Relaxed structures: P42/mnm SnO2(100) on I41/amd TaBO4(110)

5 cells of SnO2(100) on 3 of TaBO4(110), with [011] along [001]; the film is strained by −0.5% and −4.7% in the plane and +3.4% along its normal. The learned potential PET-MAD placed the film on the substrate, for up to three pairs of terminations. DFT then relaxed up to 6 Å on each side of the interface, with the rest of the substrate held and the rest of the film rigid, and the same atoms of each slab alone.

The interface (24 B, 176 O, 40 Sn and 24 Ta atoms), relaxed in r2SCAN+rVV10:
264
Lattice="2.9092 4.6516 0 -12.6112 4.6516 0 0 0 50.4" pbc="T T F"
O -1.278 1.042 6.711
O -6.142 3.603 6.7
O -0.968 3.603 6.7
O -8.716 5.694 6.711
O -3.542 5.694 6.711
O -8.406 8.255 6.7
B -1.131 2.325 7.438
B -8.569 6.976 7.438
B -3.395 6.976 7.438
Ta -10.024 4.652 7.694
Ta -4.851 4.652 7.694
Ta 0.322 4.652 7.694
O -2.373 2.049 8.325
O -5.074 2.61 8.339
O 0.099 2.61 8.339
O -9.811 6.701 8.325
O -4.637 6.701 8.325
O -7.338 7.262 8.339
O -8.631 4.28 9.043
O -3.457 4.28 9.043
O 1.716 4.28 9.043
O -11.422 5.027 9.036
O -6.249 5.027 9.036
O -1.075 5.027 9.036
B -0.001 0.002 9.827
Ta -3.718 2.328 9.791
Ta 1.455 2.328 9.791
B -7.439 4.653 9.827
B -2.265 4.653 9.827
Ta -5.982 6.979 9.791
O -0.147 1.224 10.599
O -7.285 3.428 10.593
O -2.112 3.428 10.593
O -7.585 5.875 10.599
O -2.412 5.875 10.599
O -9.549 8.079 10.593
O -2.737 1.226 11.205
O -4.699 3.426 11.207
O 0.475 3.426 11.207
O -10.175 5.877 11.205
O -5.001 5.877 11.205
O -6.963 8.077 11.207
Ta -6.306 2.326 11.992
Ta -1.132 2.326 11.992
B -10.024 4.652 11.992
B -4.851 4.652 11.992
B 0.322 4.652 11.992
Ta -8.57 6.977 11.992
O -11.2 4.253 12.778
O -6.026 4.253 12.778
O -0.853 4.253 12.778
O -8.849 5.05 12.778
O -3.676 5.05 12.778
O 1.498 5.05 12.778
O -4.894 1.927 13.4
O 0.279 1.927 13.4
O -2.544 2.724 13.4
O -7.158 6.579 13.4
O -9.981 7.376 13.4
O -4.808 7.376 13.4
Ta 0 0 14.185
B -3.719 2.326 14.185
B 1.455 2.326 14.185
Ta -7.438 4.652 14.185
Ta -2.264 4.652 14.185
B -5.983 6.977 14.185
O -9.049 3.557 14.971
O -3.875 3.557 14.971
O 1.298 3.557 14.971
O -11 5.746 14.971
O -5.827 5.746 14.971
O -0.653 5.746 14.971
O -0.976 1.095 15.593
O -6.462 3.557 15.593
O -1.288 3.557 15.593
O -8.414 5.746 15.593
O -3.24 5.746 15.593
O -8.726 8.209 15.593
B -6.306 2.326 16.379
B -1.132 2.326 16.379
Ta -10.024 4.652 16.379
Ta -4.851 4.652 16.379
Ta 0.322 4.652 16.379
B -8.57 6.977 16.379
O -2.307 1.927 17.164
O -5.13 2.724 17.164
O 0.043 2.724 17.164
O -9.745 6.579 17.164
O -4.572 6.579 17.164
O -7.395 7.376 17.164
O -8.613 4.253 17.786
O -3.44 4.253 17.786
O 1.734 4.253 17.786
O -11.436 5.05 17.786
O -6.262 5.05 17.786
O -1.089 5.05 17.786
B 0 0 18.572
Ta -3.719 2.326 18.572
Ta 1.455 2.326 18.572
B -7.438 4.652 18.572
B -2.264 4.652 18.572
Ta -5.983 6.977 18.572
O -7.584 5.885 19.343
O -9.543 8.07 19.32
O -0.165 1.22 19.355
O -7.271 3.427 19.377
O -2.117 3.421 19.362
O -2.427 5.887 19.362
O -10.183 5.867 19.928
O -6.945 8.081 19.948
O -2.762 1.226 20.011
O -4.685 3.43 20.021
O 0.468 3.408 20.003
O -4.994 5.883 20.019
B -10.045 4.655 20.732
Ta -8.595 7.008 20.708
Ta -1.13 2.287 20.805
B 0.313 4.635 20.806
B -4.8 4.663 20.797
Ta -3.372 6.964 20.783
O -11.216 4.243 21.485
O -8.829 5.08 21.486
O -0.866 4.228 21.59
O -5.976 4.261 21.63
O 1.458 5.023 21.595
O -3.669 5.079 21.614
O -10.033 7.329 22.045
O -7.166 6.655 22.119
O 0.26 1.824 22.159
O -4.88 1.906 22.203
O -2.55 2.788 22.202
O -4.791 7.46 22.204
Ta -7.407 4.746 22.845
B -11.123 6.839 22.875
B -6.05 7.236 22.939
B -3.678 2.332 22.982
Ta -2.208 4.653 23.04
Ta -9.715 9.166 23.023
O -10.886 5.605 23.617
O -9.062 3.835 23.656
O -0.473 5.746 23.68
O 1.281 3.298 23.773
O -3.958 3.532 23.799
O -5.955 6.083 23.81
O -8.713 7.824 24.183
O -0.56 0.817 24.595
O -1.357 3.568 24.559
O -6.873 4.133 24.718
O -2.721 5.898 24.718
Sn 0.285 2.438 25.341
Sn -10.578 4.367 25.289
Sn -5.232 3.15 25.371
Sn -0.873 5.213 25.637
Sn -6.395 5.976 25.725
O -10.666 6.098 26.279
O -3.661 2.37 26.438
O 0.621 4.146 26.414
O -4.911 4.929 26.43
O -6.376 7.854 26.365
O -7.913 5.538 26.928
O -0.826 1.92 27.046
O -6.499 2.754 27.017
O -9.093 8.408 26.975
O -2.105 4.663 27.176
Sn 1.96 4.732 27.862
Sn -9.402 6.626 27.874
Sn -2.369 2.84 27.986
Sn -8.021 3.765 27.957
Sn -3.697 5.621 27.956
O -2.557 1.016 28.828
O 1.702 2.942 28.828
O -9.553 4.803 28.804
O -5.335 6.584 28.78
O -3.925 3.836 28.878
O -8.076 7.103 29.431
O 0.263 0.594 29.463
O -1.136 3.361 29.532
O -6.755 4.301 29.465
O -2.494 6.171 29.508
Sn 0.441 2.389 30.377
Sn -5.186 3.32 30.377
Sn -10.812 4.25 30.377
Sn -0.918 5.18 30.377
Sn -6.544 6.111 30.377
O -3.645 2.325 31.301
O 0.623 4.185 31.301
O -5.003 5.116 31.301
O -10.63 6.046 31.301
O -6.362 7.907 31.301
O -0.83 1.86 31.913
O -6.456 2.79 31.913
O -2.188 4.651 31.913
O -7.815 5.581 31.913
O -9.173 8.372 31.913
Sn -2.373 2.854 32.834
Sn -7.999 3.785 32.834
Sn 1.895 4.715 32.834
Sn -3.731 5.645 32.834
Sn -9.357 6.576 32.834
O -2.556 1.058 33.756
O 1.711 2.918 33.756
O -3.915 3.849 33.756
O -9.541 4.779 33.756
O -5.273 6.64 33.756
O 0.257 0.593 34.368
O -1.102 3.384 34.368
O -6.728 4.314 34.368
O -2.46 6.175 34.368
O -8.087 7.105 34.368
Sn 0.441 2.389 35.291
Sn -5.186 3.32 35.291
Sn -10.812 4.25 35.291
Sn -0.918 5.18 35.291
Sn -6.544 6.111 35.291
O -3.645 2.325 36.214
O 0.623 4.185 36.214
O -5.003 5.116 36.214
O -10.63 6.046 36.214
O -6.362 7.907 36.214
O -0.83 1.86 36.826
O -6.456 2.79 36.826
O -2.188 4.651 36.826
O -7.815 5.581 36.826
O -9.173 8.372 36.826
Sn -2.373 2.854 37.747
Sn -7.999 3.785 37.747
Sn 1.895 4.715 37.747
Sn -3.731 5.645 37.747
Sn -9.357 6.576 37.747
O -2.572 1.048 38.642
O 1.695 2.909 38.642
O -3.931 3.84 38.642
O -9.557 4.77 38.642
O -5.289 6.63 38.642
O 0.238 0.581 39.31
O -1.121 3.372 39.31
O -6.747 4.302 39.31
O -2.479 6.163 39.31
O -8.106 7.093 39.31
Sn 0.449 2.393 40.198
Sn -5.178 3.323 40.198
Sn -10.804 4.253 40.198
Sn -0.91 5.184 40.198
Sn -6.536 6.114 40.198
O -3.571 2.362 41.052
O 0.696 4.223 41.052
O -4.93 5.153 41.052
O -10.556 6.084 41.052
O -6.289 7.944 41.052
O -0.695 1.916 41.832
O -6.322 2.846 41.832
O -2.054 4.707 41.832
O -7.68 5.637 41.832
O -9.039 8.428 41.832
Sn -2.41 2.832 42.658
Sn -8.036 3.762 42.658
Sn 1.858 4.692 42.658
Sn -3.768 5.623 42.658
Sn -9.394 6.553 42.658
O -2.31 1.16 43.702
O -3.668 3.951 43.702
O -9.295 4.881 43.702
O -5.027 6.742 43.702
O -10.653 7.672 43.702

The strained slab of P42/mnm SnO2(100) alone (80 O and 40 Sn atoms), relaxed in r2SCAN+rVV10:
120
Lattice="2.9092 4.6516 0 -12.6112 4.6516 0 0 0 33.6" pbc="T T F"
O -0.872 3.485 7.168
O -6.498 4.415 7.169
O -12.125 5.346 7.169
O -2.23 6.276 7.168
O -7.857 7.207 7.169
Sn 0.397 2.37 8.207
Sn -5.229 3.3 8.207
Sn -10.856 4.231 8.207
Sn -0.962 5.161 8.207
Sn -6.588 6.091 8.207
O -3.508 2.384 9.032
O 0.759 4.244 9.032
O -4.867 5.174 9.032
O -10.494 6.105 9.032
O -6.226 7.965 9.032
O -0.759 1.899 9.809
O -6.386 2.829 9.809
O -2.118 4.69 9.809
O -7.744 5.62 9.809
O -9.103 8.411 9.809
Sn -2.368 2.859 10.665
Sn -7.994 3.79 10.664
Sn 1.9 4.72 10.665
Sn -3.726 5.651 10.664
Sn -9.352 6.581 10.665
O -2.576 1.049 11.556
O 1.692 2.91 11.556
O -3.934 3.84 11.556
O -9.561 4.771 11.556
O -5.293 6.631 11.556
O 0.237 0.586 12.22
O -1.122 3.377 12.22
O -6.748 4.307 12.22
O -2.481 6.168 12.22
O -8.107 7.098 12.22
Sn 0.439 2.392 13.113
Sn -5.187 3.323 13.113
Sn -10.813 4.253 13.113
Sn -0.919 5.183 13.113
Sn -6.546 6.114 13.113
O -3.646 2.328 14.037
O 0.621 4.188 14.037
O -5.005 5.119 14.037
O -10.631 6.049 14.037
O -6.363 7.91 14.037
O -0.831 1.863 14.648
O -6.457 2.793 14.648
O -2.19 4.654 14.648
O -7.816 5.584 14.648
O -9.175 8.375 14.648
Sn -2.374 2.857 15.57
Sn -8 3.787 15.57
Sn 1.894 4.718 15.57
Sn -3.733 5.648 15.57
Sn -9.359 6.578 15.57
O -2.558 1.06 16.492
O 1.71 2.921 16.492
O -3.916 3.851 16.492
O -9.542 4.782 16.492
O -5.275 6.642 16.492
O 0.255 0.596 17.104
O -1.103 3.387 17.104
O -6.729 4.317 17.104
O -2.462 6.178 17.104
O -8.088 7.108 17.104
Sn 0.439 2.392 18.026
Sn -5.187 3.323 18.026
Sn -10.813 4.253 18.026
Sn -0.919 5.183 18.026
Sn -6.546 6.114 18.026
O -3.646 2.328 18.95
O 0.621 4.188 18.95
O -5.005 5.119 18.95
O -10.631 6.049 18.95
O -6.363 7.91 18.95
O -0.831 1.863 19.562
O -6.457 2.793 19.562
O -2.19 4.654 19.562
O -7.816 5.584 19.562
O -9.175 8.375 19.562
Sn -2.374 2.857 20.483
Sn -8 3.787 20.483
Sn 1.894 4.718 20.483
Sn -3.733 5.648 20.483
Sn -9.359 6.578 20.483
O -2.574 1.051 21.378
O 1.694 2.912 21.378
O -3.932 3.842 21.378
O -9.559 4.773 21.378
O -5.291 6.633 21.378
O 0.236 0.584 22.046
O -1.122 3.374 22.046
O -6.749 4.305 22.046
O -2.481 6.165 22.046
O -8.107 7.096 22.046
Sn 0.447 2.396 22.934
Sn -5.179 3.326 22.934
Sn -10.805 4.256 22.934
Sn -0.911 5.186 22.934
Sn -6.537 6.117 22.934
O -3.573 2.365 23.788
O 0.695 4.226 23.788
O -4.931 5.156 23.788
O -10.558 6.086 23.788
O -6.29 7.947 23.788
O -0.697 1.919 24.568
O -6.323 2.849 24.568
O -2.055 4.71 24.568
O -7.681 5.64 24.568
O -9.04 8.431 24.568
Sn -2.411 2.834 25.394
Sn -8.037 3.765 25.394
Sn 1.857 4.695 25.394
Sn -3.769 5.625 25.394
Sn -9.396 6.556 25.394
O -2.311 1.163 26.438
O -3.67 3.954 26.438
O -9.296 4.884 26.438
O -5.028 6.745 26.438
O -10.655 7.675 26.438
